Relaxed structures from a DFT study of interstitial C in HfO2 (P21/c)

They can include metastable forms and reference structures, such as a clean host or a free molecule. Learned potentials proposed many of the starting structures, and made any amorphous part.

A periodic cell (CHf48O96, charge +4), relaxed in HSE06:
145
Lattice="-4.2463 10.3485 -5.2284 4.2463 10.3485 5.2284 11.134 -5.1742 -5.2284" pbc="T T T"
Hf 7.718 7.627 -8.813
C 8.658 4.498 -8.111
O 7.29 4.163 -7.984
O 6.125 6.42 -7.891
O 6.672 9.1 -7.741
O 8.51 1.761 -7.058
O 3.366 6.911 -7.013
O 8.356 7.122 -6.86
O 9.125 4.581 -6.809
Hf -0.018 7.968 -6.77
Hf 4.998 2.72 -6.684
Hf 5.059 8.009 -6.742
Hf 2.252 10.59 -6.363
Hf 7.349 0.208 -6.303
Hf 2.206 5.387 -6.313
Hf 7.326 10.575 -6.298
Hf 7.211 5.559 -6.219
O 9.087 9.542 -6.065
O 9.073 -0.86 -6.044
O 3.927 4.296 -6.004
O 3.948 9.533 -6.045
O -1.183 9.528 -5.95
O 10.868 11.61 -5.373
O 5.764 1.33 -5.319
O 10.915 1.31 -5.341
O 0.641 6.502 -5.334
O 10.846 6.495 -5.335
O 5.705 6.565 -5.265
O 0.633 11.662 -5.334
O 5.774 11.723 -5.329
O 11.174 3.841 -5.169
O 6.288 3.871 -5.237
O 1.179 8.996 -5.146
O 6.244 9.049 -5.109
O 8.086 0.884 -4.445
O 2.941 6.003 -4.396
O 8.094 5.996 -4.438
O 2.937 11.227 -4.441
O 8.087 11.245 -4.41
Hf 9.769 10.102 -4.156
Hf -0.21 10.17 -4.189
Hf 9.824 15.354 -4.231
Hf 9.778 -0.211 -4.145
Hf 4.652 4.947 -4.118
Hf 4.669 10.153 -4.135
Hf 9.867 5.051 -4.03
Hf 11.923 12.548 -3.819
Hf 6.923 2.402 -3.724
Hf 12.008 2.359 -3.703
Hf 1.812 7.524 -3.708
Hf 6.876 7.577 -3.656
Hf 12.058 7.583 -3.686
O -2.285 10.772 -3.69
Hf 6.908 12.742 -3.709
Hf 1.817 12.757 -3.687
O 8.664 3.477 -3.527
O -1.75 8.653 -3.483
O -1.599 13.646 -3.492
O 8.605 -1.703 -3.406
O 3.488 3.425 -3.403
O 3.501 8.623 -3.427
O 8.618 8.611 -3.425
O 3.52 13.82 -3.408
O 8.857 13.808 -3.342
O 5.341 1.267 -2.723
O 10.445 1.257 -2.73
O 0.164 6.443 -2.73
O 5.317 6.419 -2.699
O 10.484 6.455 -2.688
O 0.242 11.607 -2.722
O 5.357 11.613 -2.74
O 10.441 11.63 -2.718
O 5.313 16.788 -2.721
O 0.645 9.064 -2.563
O 5.801 -1.248 -2.51
O 0.693 3.919 -2.495
O 5.822 3.917 -2.549
O 10.947 3.948 -2.502
O 5.8 9.081 -2.5
O 10.928 9.108 -2.505
O 0.659 14.267 -2.519
O 5.847 14.272 -2.508
O 7.663 1.75 -1.853
O 12.724 1.748 -1.809
O 2.48 6.887 -1.8
O 7.652 6.885 -1.817
O 12.806 6.9 -1.797
O 2.529 12.06 -1.803
O 7.595 12.08 -1.776
O 2.498 17.248 -1.808
O 2.493 1.686 -1.716
Hf -0.862 2.801 -1.518
Hf 4.235 2.786 -1.543
Hf 9.381 2.81 -1.544
Hf -0.828 7.831 -1.541
Hf 4.218 7.952 -1.522
Hf 9.356 7.996 -1.505
Hf -0.913 13.145 -1.507
Hf 4.256 13.141 -1.527
Hf 1.305 0.098 -1.188
Hf 1.365 5.346 -1.066
Hf 6.468 5.376 -1.092
Hf 11.606 5.41 -1.071
Hf 6.426 10.527 -1.063
Hf 1.316 10.577 -1.098
Hf 1.343 15.702 -1.126
O 3.075 4.303 -0.811
O 8.217 4.312 -0.825
O 13.338 4.331 -0.824
O 2.999 9.454 -0.813
O 8.17 9.486 -0.795
O 3.062 14.639 -0.804
O 4.878 6.477 -0.105
O 10.035 6.521 -0.098
O 4.868 11.66 -0.109
O -0.03 1.292 -0.05
O 0.249 19.272 0.011
O 0.22 3.824 0.135
O 5.385 3.819 0.087
O 10.549 3.863 0.123
O 5.337 8.999 0.088
O 10.493 9.032 0.114
O 0.242 14.171 0.103
O 5.372 14.165 0.116
O 2.053 5.988 0.846
O 7.213 6.042 0.79
O 12.371 6.069 0.801
O 2.02 11.202 0.794
O 7.183 11.211 0.823
O 2.084 16.38 0.786
Hf 3.802 4.939 1.075
Hf 8.94 4.973 1.077
Hf 3.757 10.13 1.051
Hf 8.916 10.139 1.102
Hf 3.819 15.285 1.067
Hf 6.023 7.525 1.506
Hf 11.134 7.562 1.535
Hf 6.009 12.702 1.545
O 2.581 8.618 1.784
O 7.714 8.654 1.839
O 2.64 13.804 1.824
O 4.444 6.425 2.488
O 4.435 11.583 2.506
O 4.907 9.086 2.662
Hf 3.332 7.937 3.649

A periodic cell (CHf48O96, charge +2), relaxed in HSE06:
145
Lattice="-4.2463 10.3485 -5.2284 4.2463 10.3485 5.2284 11.134 -5.1742 -5.2284" pbc="T T T"
Hf 7.756 7.614 -8.998
O 6.373 6.418 -7.93
O 6.657 3.88 -7.705
O 6.71 9.097 -7.713
O 3.417 6.856 -7.063
O 8.511 1.741 -7.013
Hf 0.003 7.989 -6.756
Hf 5.067 2.779 -6.744
O 8.495 7.086 -6.663
Hf 5.082 7.979 -6.745
Hf 7.347 0.21 -6.295
Hf 2.208 5.382 -6.315
Hf 2.201 10.557 -6.332
Hf 7.196 10.648 -6.322
Hf 7.254 5.247 -6.233
O 9.086 4.387 -6.09
O 9.069 -0.87 -6.029
O 3.92 4.282 -6.01
O -1.204 9.484 -6.006
O 3.898 9.46 -6.039
O 8.851 9.072 -5.94
C 8.198 7.947 -5.736
O 5.748 6.504 -5.355
O 10.929 6.518 -5.359
O 10.901 -3.829 -5.341
O 5.771 1.333 -5.334
O 10.895 1.323 -5.336
O 0.636 6.503 -5.343
O 0.639 11.676 -5.345
O 5.743 11.725 -5.348
O 10.873 11.665 -5.333
O 6.227 3.831 -5.112
O 1.115 9.017 -5.124
O 6.151 9.105 -5.112
O 2.955 11.221 -4.451
O 8.106 11.215 -4.502
O 8.067 0.843 -4.405
O 2.949 6.06 -4.436
O 8.002 5.862 -4.308
O -2.175 11.256 -4.339
Hf -0.451 10.129 -4.154
Hf 9.783 -0.208 -4.149
Hf 9.8 4.949 -4.131
Hf 4.651 4.978 -4.116
Hf 4.64 10.125 -4.11
Hf 9.835 10.189 -4.057
Hf 9.809 15.303 -4.132
Hf 6.96 7.573 -3.768
Hf 1.841 12.729 -3.765
Hf 6.891 2.36 -3.684
Hf 12.031 2.363 -3.705
Hf 1.765 7.547 -3.704
Hf 12.032 7.537 -3.698
Hf 6.895 12.729 -3.704
Hf 12.04 12.735 -3.684
O 8.655 3.396 -3.458
O 8.653 -1.741 -3.419
O 3.473 3.482 -3.388
O -1.632 8.631 -3.417
O 3.465 8.648 -3.399
O 8.633 8.71 -3.357
O 3.528 13.801 -3.439
O 8.611 13.809 -3.408
O -1.614 13.814 -3.308
O 5.319 1.253 -2.725
O 10.435 1.261 -2.716
O 0.191 6.445 -2.724
O 5.323 6.438 -2.736
O 10.453 6.431 -2.744
O 0.224 11.623 -2.747
O 5.322 11.607 -2.731
O 10.455 11.594 -2.707
O 5.334 16.783 -2.727
O 5.817 -1.262 -2.512
O 0.665 3.928 -2.503
O 5.808 3.918 -2.51
O 10.94 3.912 -2.499
O 0.676 9.108 -2.509
O 5.801 9.09 -2.502
O 10.961 9.098 -2.508
O 0.787 14.306 -2.539
O 5.817 14.259 -2.5
O 7.648 12.016 -1.854
O 12.804 1.602 -1.837
O 2.51 1.706 -1.798
O 7.628 1.727 -1.806
O 2.524 6.871 -1.829
O 7.651 6.914 -1.826
O 12.773 6.876 -1.835
O 2.497 12.076 -1.822
O 2.529 17.261 -1.809
Hf -0.901 2.799 -1.552
Hf -0.569 13.133 -1.624
Hf 4.234 2.8 -1.526
Hf 9.331 2.839 -1.538
Hf -0.887 7.98 -1.529
Hf 4.256 7.957 -1.542
Hf 9.358 7.98 -1.512
Hf 4.239 13.144 -1.524
Hf 1.33 0.215 -1.076
Hf 1.338 5.401 -1.099
Hf 6.47 5.416 -1.121
Hf 11.595 5.381 -1.084
Hf 1.382 10.523 -1.073
Hf 6.45 10.545 -1.084
Hf 1.379 15.792 -1.078
O 3.024 4.267 -0.764
O 8.185 4.333 -0.824
O 13.303 4.273 -0.78
O 3.065 9.453 -0.785
O 8.173 9.467 -0.776
O 3.052 14.653 -0.801
O 4.886 6.494 -0.117
O 10.038 6.505 -0.111
O 4.881 11.67 -0.114
O 0.243 3.841 0.11
O 5.369 3.845 0.093
O 10.496 3.858 0.113
O 0.237 9.003 0.105
O 5.371 9.009 0.123
O 10.5 9.018 0.11
O 0.175 14.231 0.057
O 5.362 14.186 0.114
O 0.242 19.367 0.134
O 2.086 6.053 0.782
O 7.209 6.062 0.789
O 12.364 6.059 0.791
O 2.082 11.208 0.807
O 7.21 11.245 0.788
O 2.07 16.402 0.81
Hf 3.805 4.982 1.057
Hf 8.93 4.979 1.081
Hf 3.803 10.125 1.102
Hf 8.915 10.135 1.085
Hf 3.803 15.309 1.087
Hf 11.155 7.542 1.519
Hf 6.032 7.552 1.525
Hf 6.021 12.717 1.532
O 2.598 8.629 1.835
O 7.731 8.656 1.834
O 2.598 13.814 1.8
O 4.459 6.432 2.505
O 4.448 11.605 2.504
O 4.917 9.097 2.748
Hf 3.349 7.966 3.703

A periodic cell (CHf48O96, charge +1, net moment 1 μB), relaxed in HSE06:
145
Lattice="-4.2463 10.3485 -5.2284 4.2463 10.3485 5.2284 11.134 -5.1742 -5.2284" pbc="T T T"
Hf 7.767 7.608 -8.962
O 6.311 6.42 -7.942
O 6.67 3.891 -7.712
O 6.676 9.106 -7.734
O 3.409 6.865 -7.056
O 8.512 1.737 -7.017
O 8.471 7.102 -6.808
Hf 5.079 2.788 -6.748
Hf -0.004 7.987 -6.75
Hf 5.094 7.983 -6.746
Hf 7.346 0.211 -6.302
Hf 7.275 5.289 -6.257
Hf 2.212 5.385 -6.314
Hf 2.202 10.563 -6.322
Hf 7.216 10.63 -6.329
O 9.092 4.382 -6.095
O 9.067 -0.874 -6.03
O 3.92 4.284 -6.013
O 8.834 9.217 -6.019
O -1.206 9.482 -6.003
O 3.894 9.464 -6.035
C 8.345 7.938 -5.682
O 5.752 6.505 -5.365
O 10.955 6.476 -5.35
O 10.9 -3.833 -5.341
O 5.769 1.332 -5.339
O 10.895 1.318 -5.34
O 0.637 6.501 -5.341
O 0.63 11.68 -5.337
O 5.739 11.722 -5.344
O 10.879 11.663 -5.349
O 6.233 3.833 -5.127
O 1.112 9.017 -5.119
O 6.15 9.1 -5.112
O 8.107 11.248 -4.503
O 8.067 0.845 -4.412
O 2.955 6.059 -4.436
O 2.948 11.231 -4.446
O 7.98 5.819 -4.312
O -2.188 11.233 -4.337
Hf 9.786 -0.214 -4.149
Hf 9.799 4.949 -4.138
Hf 4.671 4.985 -4.123
Hf -0.453 10.132 -4.142
Hf 4.644 10.13 -4.113
Hf 9.823 10.185 -4.086
Hf 9.807 15.309 -4.134
Hf 7.018 7.582 -3.805
Hf 6.896 2.364 -3.694
Hf 12.032 2.361 -3.707
Hf 1.768 7.545 -3.703
Hf 12.033 7.532 -3.698
Hf 1.812 12.731 -3.739
Hf 6.898 12.728 -3.706
Hf 12.039 12.73 -3.691
O 8.663 3.384 -3.462
O 8.631 -1.731 -3.419
O 3.483 3.484 -3.392
O -1.627 8.62 -3.421
O 3.463 8.651 -3.401
O -1.603 13.804 -3.359
O 3.509 13.815 -3.427
O 8.611 13.819 -3.404
O 8.602 8.79 -3.304
O 5.322 1.26 -2.722
O 10.438 1.264 -2.724
O 0.193 6.44 -2.725
O 5.334 6.443 -2.744
O 10.445 6.439 -2.748
O 0.216 11.616 -2.73
O 5.325 11.615 -2.732
O 10.456 11.597 -2.72
O 5.328 16.782 -2.726
O 5.808 -1.259 -2.503
O 0.669 3.926 -2.5
O 5.816 3.922 -2.513
O 10.938 3.92 -2.501
O 0.678 9.101 -2.506
O 5.798 9.101 -2.502
O 10.961 9.096 -2.504
O 0.748 14.288 -2.511
O 5.813 14.264 -2.498
O 12.796 1.629 -1.84
O 2.514 1.712 -1.792
O 7.629 1.726 -1.81
O 2.525 6.873 -1.83
O 7.672 6.908 -1.848
O 12.773 6.875 -1.83
O 7.654 12.019 -1.849
O 2.514 12.061 -1.823
O 2.527 17.243 -1.811
Hf 4.266 7.957 -1.55
Hf -0.668 13.107 -1.564
Hf -0.895 2.797 -1.543
Hf 4.24 2.808 -1.525
Hf 9.336 2.83 -1.538
Hf -0.886 7.976 -1.528
Hf 9.362 7.995 -1.508
Hf 4.241 13.145 -1.526
Hf 1.33 0.217 -1.071
Hf 1.341 5.399 -1.096
Hf 6.478 5.427 -1.132
Hf 11.59 5.384 -1.084
Hf 1.385 10.524 -1.078
Hf 6.455 10.547 -1.086
Hf 1.363 15.769 -1.086
O 3.038 4.283 -0.78
O 8.186 4.327 -0.824
O 13.299 4.279 -0.785
O 3.072 9.448 -0.783
O 3.047 14.643 -0.795
O 8.162 9.457 -0.746
O 4.896 6.498 -0.124
O 10.034 6.509 -0.11
O 4.89 11.671 -0.115
O 0.245 3.839 0.114
O 5.374 3.847 0.098
O 10.495 3.859 0.115
O 0.24 8.992 0.105
O 5.378 9.01 0.124
O 10.498 9.022 0.116
O 0.174 14.206 0.083
O 5.362 14.187 0.117
O 0.238 19.362 0.129
O 2.087 6.053 0.783
O 7.219 6.074 0.776
O 12.354 6.058 0.792
O 2.099 11.213 0.806
O 7.212 11.247 0.797
O 2.064 16.392 0.809
Hf 3.805 4.967 1.068
Hf 8.926 4.975 1.081
Hf 3.81 10.124 1.099
Hf 8.914 10.136 1.096
Hf 3.798 15.305 1.088
Hf 6.03 7.549 1.523
Hf 11.151 7.543 1.525
Hf 6.028 12.722 1.535
O 2.602 8.633 1.83
O 7.725 8.658 1.846
O 2.603 13.81 1.807
O 4.46 6.431 2.496
O 4.455 11.606 2.506
O 4.919 9.097 2.748
Hf 3.346 7.97 3.699

A periodic cell (CHf48O96, charge +4), relaxed in DD-r2SCAN (22% exact exchange):
145
Lattice="-4.2408 10.328 -5.2028 4.2408 10.328 5.2028 11.0645 -5.164 -5.2028" pbc="T T T"
Hf 7.655 7.611 -8.777
C 8.588 4.486 -8.073
O 7.221 4.149 -7.938
O 6.067 6.403 -7.85
O 6.621 9.083 -7.708
O 8.431 1.777 -7.005
O 3.312 6.919 -6.959
O 9.062 4.577 -6.776
O 8.29 7.111 -6.822
Hf 4.96 2.716 -6.652
Hf -0.038 7.948 -6.737
Hf 5.014 7.99 -6.708
Hf 7.292 0.202 -6.272
Hf 2.174 5.373 -6.283
Hf 7.27 10.549 -6.27
Hf 2.221 10.566 -6.334
Hf 7.153 5.545 -6.187
O 9.034 9.535 -6.054
O 9.025 -0.838 -6.033
O 3.908 4.313 -5.996
O 3.928 9.537 -6.036
O -1.189 9.518 -5.931
O 5.713 1.33 -5.29
O 10.837 1.31 -5.309
O 0.614 6.492 -5.304
O 10.769 6.484 -5.307
O 0.611 11.642 -5.306
O 10.791 11.589 -5.342
O 5.723 11.699 -5.298
O 11.021 -3.872 -5.25
O 6.244 3.86 -5.211
O 5.654 6.552 -5.237
O 1.161 8.979 -5.125
O 6.203 9.027 -5.088
O 8.015 0.858 -4.402
O 2.894 5.967 -4.354
O 8.029 5.972 -4.404
O 2.893 11.181 -4.4
O 8.021 11.201 -4.373
Hf -0.223 10.152 -4.169
Hf 9.759 15.325 -4.206
Hf 9.719 -0.209 -4.123
Hf 4.614 4.94 -4.095
Hf 4.635 10.137 -4.114
Hf 9.709 10.082 -4.136
Hf 9.804 5.041 -4.012
Hf 11.848 12.525 -3.798
Hf 6.876 2.399 -3.707
Hf 11.935 2.358 -3.686
Hf 1.789 7.512 -3.691
Hf 11.984 7.569 -3.669
O -2.297 10.748 -3.679
Hf 1.793 12.733 -3.671
Hf 6.865 12.72 -3.69
Hf 6.829 7.565 -3.64
O 8.623 3.45 -3.529
O -1.753 8.634 -3.469
O -1.591 13.6 -3.494
O 8.568 -1.724 -3.409
O 3.474 3.395 -3.406
O 3.488 8.584 -3.431
O 8.578 8.573 -3.426
O 3.505 13.77 -3.412
O 8.805 13.76 -3.344
O 5.3 1.262 -2.707
O 10.378 1.251 -2.712
O 0.146 6.428 -2.712
O 5.276 6.404 -2.683
O 10.417 6.439 -2.672
O 0.223 11.581 -2.706
O 5.317 11.588 -2.721
O 10.373 11.601 -2.701
O 5.272 16.752 -2.703
O 0.635 9.047 -2.553
O 5.77 -1.244 -2.502
O 0.687 3.913 -2.488
O 5.789 3.911 -2.539
O 10.891 3.94 -2.496
O 5.767 9.066 -2.492
O 10.872 9.091 -2.498
O 0.652 14.238 -2.513
O 5.814 14.246 -2.501
O 7.604 1.767 -1.825
O 12.641 1.765 -1.783
O 2.444 6.896 -1.773
O 7.593 6.891 -1.791
O 12.721 6.907 -1.769
O 2.494 12.057 -1.776
O 2.465 17.233 -1.782
O 2.462 1.698 -1.691
O 7.54 12.079 -1.747
Hf -0.863 2.791 -1.51
Hf 4.209 2.777 -1.535
Hf 9.331 2.8 -1.534
Hf -0.834 7.817 -1.527
Hf 4.193 7.934 -1.514
Hf 9.306 7.975 -1.498
Hf -0.912 13.114 -1.503
Hf 4.23 13.111 -1.52
Hf 1.292 0.097 -1.179
Hf 1.35 5.334 -1.063
Hf 6.43 5.361 -1.088
Hf 11.542 5.395 -1.068
Hf 6.39 10.505 -1.059
Hf 1.302 10.551 -1.092
Hf 1.33 15.668 -1.122
O 3.069 4.317 -0.827
O 8.187 4.324 -0.841
O 13.285 4.344 -0.838
O 2.997 9.457 -0.828
O 8.141 9.488 -0.811
O 3.058 14.631 -0.819
O 4.846 6.466 -0.101
O 9.977 6.509 -0.094
O 4.836 11.639 -0.104
O 0.251 19.234 0.014
O 0.225 3.815 0.128
O 5.361 3.81 0.082
O 10.501 3.851 0.115
O 0.049 9 0.054
O 5.316 8.979 0.084
O 10.446 9.011 0.108
O 0.246 14.141 0.097
O 5.351 14.136 0.109
O 7.163 6.009 0.804
O 12.293 6.033 0.815
O 1.995 11.156 0.81
O 7.134 11.166 0.837
O 2.063 16.333 0.798
O 2.029 5.956 0.858
Hf 3.742 10.113 1.048
Hf 3.784 4.933 1.069
Hf 8.898 4.965 1.072
Hf 8.876 10.122 1.096
Hf 3.803 15.258 1.062
Hf 5.994 7.513 1.497
Hf 11.08 7.549 1.526
Hf 5.98 12.679 1.535
O 2.588 8.579 1.756
O 7.695 8.616 1.812
O 2.644 13.756 1.796
O 4.422 6.408 2.48
O 4.413 11.558 2.499
O 4.895 9.07 2.647
Hf 3.326 7.918 3.633

A periodic cell (CHf48O96, charge +2), relaxed in DD-r2SCAN (22% exact exchange):
145
Lattice="-4.2408 10.328 -5.2028 4.2408 10.328 5.2028 11.0645 -5.164 -5.2028" pbc="T T T"
Hf 7.692 7.599 -8.952
O 6.305 6.407 -7.885
O 6.608 3.876 -7.674
O 6.661 9.079 -7.677
O 8.433 1.758 -6.96
O 3.362 6.865 -7.008
Hf 5.025 2.77 -6.711
Hf -0.016 7.969 -6.722
Hf 5.038 7.959 -6.712
O 8.432 7.074 -6.643
Hf 7.291 0.207 -6.265
Hf 2.175 5.367 -6.284
Hf 2.169 10.533 -6.303
Hf 7.14 10.622 -6.288
Hf 7.203 5.238 -6.209
O 9.036 4.398 -6.077
O 9.021 -0.848 -6.017
O 3.897 4.295 -6.001
O -1.204 9.484 -5.994
O 3.877 9.467 -6.032
O 8.791 9.057 -5.917
C 8.141 7.931 -5.713
O 10.825 -3.821 -5.309
O 5.721 1.332 -5.304
O 10.818 1.323 -5.304
O 0.61 6.492 -5.311
O 5.701 6.492 -5.325
O 10.849 6.508 -5.328
O 10.795 11.641 -5.306
O 0.612 11.656 -5.315
O 5.691 11.701 -5.315
O 6.188 3.82 -5.093
O 1.101 8.997 -5.104
O 6.108 9.083 -5.088
O 8.042 11.178 -4.466
O 7.999 0.82 -4.364
O 2.906 6.025 -4.396
O 2.907 11.174 -4.41
O 7.943 5.844 -4.278
O -2.189 11.216 -4.302
Hf 9.724 -0.206 -4.127
Hf 9.741 4.945 -4.112
Hf 4.618 4.97 -4.097
Hf -0.46 10.111 -4.133
Hf 4.606 10.109 -4.089
Hf 9.749 15.275 -4.111
Hf 9.774 10.168 -4.037
Hf 6.846 2.36 -3.668
Hf 11.958 2.361 -3.688
Hf 1.743 7.534 -3.687
Hf 11.96 7.525 -3.68
Hf 6.91 7.56 -3.745
Hf 1.82 12.706 -3.75
Hf 6.848 12.707 -3.685
Hf 11.967 12.711 -3.667
O 8.615 3.373 -3.459
O 8.616 -1.76 -3.422
O 3.459 3.454 -3.392
O -1.622 8.593 -3.418
O 3.453 8.608 -3.403
O 3.515 13.751 -3.442
O 8.573 13.761 -3.408
O 8.59 8.678 -3.347
O -1.608 13.777 -3.304
O 5.279 1.249 -2.708
O 10.369 1.256 -2.697
O 0.174 6.429 -2.706
O 5.284 6.423 -2.72
O 10.386 6.416 -2.724
O 0.211 11.595 -2.731
O 5.28 11.581 -2.712
O 10.389 11.569 -2.689
O 5.291 16.747 -2.708
O 5.786 -1.258 -2.504
O 0.66 3.921 -2.496
O 5.777 3.913 -2.504
O 10.886 3.905 -2.492
O 0.67 9.09 -2.501
O 5.771 9.073 -2.494
O 10.907 9.082 -2.499
O 5.786 14.233 -2.492
O 0.779 14.279 -2.532
O 12.727 1.61 -1.816
O 2.476 1.722 -1.773
O 7.568 1.747 -1.778
O 2.491 6.878 -1.803
O 7.593 6.917 -1.799
O 12.69 6.882 -1.807
O 7.59 12.012 -1.826
O 2.461 12.075 -1.794
O 2.494 17.249 -1.781
Hf -0.571 13.104 -1.616
Hf -0.9 2.79 -1.542
Hf 4.209 2.791 -1.521
Hf 9.281 2.83 -1.53
Hf 4.23 7.939 -1.534
Hf -0.888 7.961 -1.521
Hf 9.309 7.961 -1.502
Hf 4.214 13.115 -1.516
Hf 1.317 0.21 -1.072
Hf 1.324 5.387 -1.095
Hf 6.433 5.4 -1.116
Hf 11.533 5.366 -1.079
Hf 1.368 10.5 -1.07
Hf 6.412 10.52 -1.078
Hf 1.366 15.756 -1.074
O 3.02 4.278 -0.78
O 8.157 4.345 -0.838
O 13.247 4.282 -0.793
O 3.061 9.458 -0.803
O 8.143 9.468 -0.787
O 3.048 14.644 -0.816
O 4.855 6.485 -0.113
O 9.981 6.493 -0.104
O 4.849 11.649 -0.108
O 0.247 3.831 0.105
O 5.349 3.835 0.086
O 10.45 3.846 0.108
O 0.24 8.984 0.099
O 5.348 8.989 0.117
O 10.455 8.997 0.106
O 0.18 14.201 0.053
O 5.341 14.155 0.108
O 0.247 19.325 0.128
O 2.064 6.024 0.792
O 7.16 6.027 0.805
O 12.289 6.025 0.806
O 2.057 11.166 0.819
O 7.16 11.201 0.804
O 2.045 16.347 0.824
Hf 3.79 4.976 1.051
Hf 8.89 4.971 1.077
Hf 3.787 10.108 1.097
Hf 8.875 10.118 1.081
Hf 3.787 15.281 1.083
Hf 6.004 7.54 1.517
Hf 11.102 7.53 1.512
Hf 5.993 12.695 1.524
O 2.602 8.594 1.808
O 7.712 8.617 1.807
O 2.605 13.765 1.774
O 4.437 6.416 2.495
O 4.425 11.578 2.497
O 4.906 9.079 2.728
Hf 3.344 7.947 3.684

A periodic cell (CHf48O96, charge +1, net moment 1 μB), relaxed in DD-r2SCAN (22% exact exchange):
145
Lattice="-4.2408 10.328 -5.2028 4.2408 10.328 5.2028 11.0645 -5.164 -5.2028" pbc="T T T"
Hf 7.702 7.592 -8.919
O 6.246 6.408 -7.899
O 6.621 3.887 -7.682
O 6.628 9.087 -7.699
O 8.434 1.753 -6.966
O 3.355 6.872 -7.005
O 8.413 7.083 -6.788
Hf 5.038 2.779 -6.717
Hf -0.023 7.966 -6.717
Hf 5.05 7.963 -6.714
Hf 7.29 0.207 -6.273
Hf 2.18 5.37 -6.284
Hf 2.17 10.539 -6.295
Hf 7.161 10.602 -6.297
Hf 7.223 5.28 -6.233
O 9.041 4.39 -6.081
O 9.018 -0.853 -6.02
O 3.896 4.295 -6.004
O 8.78 9.2 -5.993
O -1.205 9.481 -5.992
O 3.871 9.468 -6.029
C 8.282 7.917 -5.658
O 10.824 -3.825 -5.311
O 5.719 1.33 -5.309
O 10.818 1.318 -5.309
O 0.61 6.49 -5.31
O 5.704 6.493 -5.335
O 10.876 6.467 -5.322
O 10.802 11.64 -5.322
O 0.603 11.659 -5.309
O 5.688 11.698 -5.314
O 6.194 3.822 -5.109
O 1.097 8.997 -5.1
O 6.104 9.079 -5.089
O 8.043 11.21 -4.468
O 7.999 0.823 -4.373
O 2.913 6.026 -4.398
O 2.903 11.187 -4.407
O 7.92 5.802 -4.28
O -2.202 11.192 -4.304
Hf 9.727 -0.211 -4.128
Hf 9.738 4.944 -4.12
Hf 4.637 4.976 -4.106
Hf -0.462 10.113 -4.123
Hf 4.609 10.113 -4.094
Hf 9.762 10.164 -4.068
Hf 9.747 15.281 -4.114
Hf 6.962 7.569 -3.781
Hf 6.85 2.363 -3.679
Hf 11.959 2.359 -3.691
Hf 1.746 7.532 -3.687
Hf 11.961 7.52 -3.682
Hf 1.791 12.708 -3.725
Hf 6.851 12.705 -3.689
Hf 11.967 12.707 -3.675
O 8.623 3.361 -3.463
O 8.594 -1.75 -3.423
O 3.469 3.456 -3.397
O -1.617 8.583 -3.422
O 3.45 8.613 -3.405
O -1.597 13.765 -3.359
O 3.496 13.766 -3.43
O 8.572 13.772 -3.405
O 8.557 8.758 -3.295
O 5.282 1.255 -2.707
O 10.373 1.258 -2.707
O 0.176 6.424 -2.707
O 5.294 6.428 -2.729
O 10.379 6.425 -2.731
O 0.204 11.588 -2.717
O 5.284 11.588 -2.714
O 10.39 11.573 -2.704
O 5.286 16.746 -2.709
O 5.777 -1.255 -2.497
O 0.664 3.918 -2.494
O 5.785 3.915 -2.508
O 10.883 3.912 -2.495
O 0.672 9.083 -2.5
O 5.769 9.082 -2.495
O 10.906 9.08 -2.498
O 5.782 14.237 -2.492
O 0.741 14.261 -2.506
O 12.718 1.637 -1.819
O 2.481 1.727 -1.769
O 7.571 1.744 -1.785
O 2.493 6.88 -1.805
O 7.615 6.909 -1.821
O 12.691 6.881 -1.804
O 7.597 12.013 -1.824
O 2.48 12.059 -1.797
O 2.493 17.229 -1.784
Hf -0.668 13.08 -1.561
Hf -0.894 2.788 -1.534
Hf 4.215 2.798 -1.521
Hf 9.287 2.819 -1.531
Hf 4.24 7.938 -1.543
Hf -0.887 7.958 -1.521
Hf 9.312 7.976 -1.499
Hf 4.216 13.115 -1.519
Hf 1.318 0.213 -1.069
Hf 1.328 5.385 -1.093
Hf 6.441 5.41 -1.128
Hf 11.527 5.37 -1.081
Hf 1.371 10.5 -1.075
Hf 6.418 10.522 -1.081
Hf 1.351 15.734 -1.082
O 3.034 4.293 -0.797
O 8.158 4.337 -0.839
O 13.243 4.286 -0.799
O 3.068 9.451 -0.801
O 8.132 9.456 -0.757
O 3.043 14.634 -0.81
O 4.866 6.487 -0.121
O 9.977 6.496 -0.106
O 4.858 11.65 -0.11
O 0.249 3.83 0.107
O 5.354 3.838 0.09
O 10.45 3.847 0.107
O 0.243 8.975 0.098
O 5.356 8.989 0.117
O 10.453 9.001 0.11
O 0.18 14.175 0.076
O 5.341 14.156 0.11
O 0.242 19.32 0.122
O 2.066 6.023 0.792
O 7.17 6.039 0.79
O 12.28 6.025 0.805
O 2.074 11.171 0.818
O 7.163 11.203 0.81
O 2.04 16.338 0.822
Hf 3.791 4.961 1.059
Hf 8.886 4.967 1.075
Hf 3.794 10.107 1.092
Hf 8.875 10.118 1.09
Hf 3.783 15.278 1.083
Hf 6.003 7.536 1.514
Hf 11.099 7.53 1.516
Hf 5.999 12.699 1.525
O 2.606 8.597 1.802
O 7.706 8.619 1.819
O 2.609 13.762 1.78
O 4.438 6.415 2.486
O 4.432 11.579 2.497
O 4.909 9.079 2.727
Hf 3.341 7.95 3.679
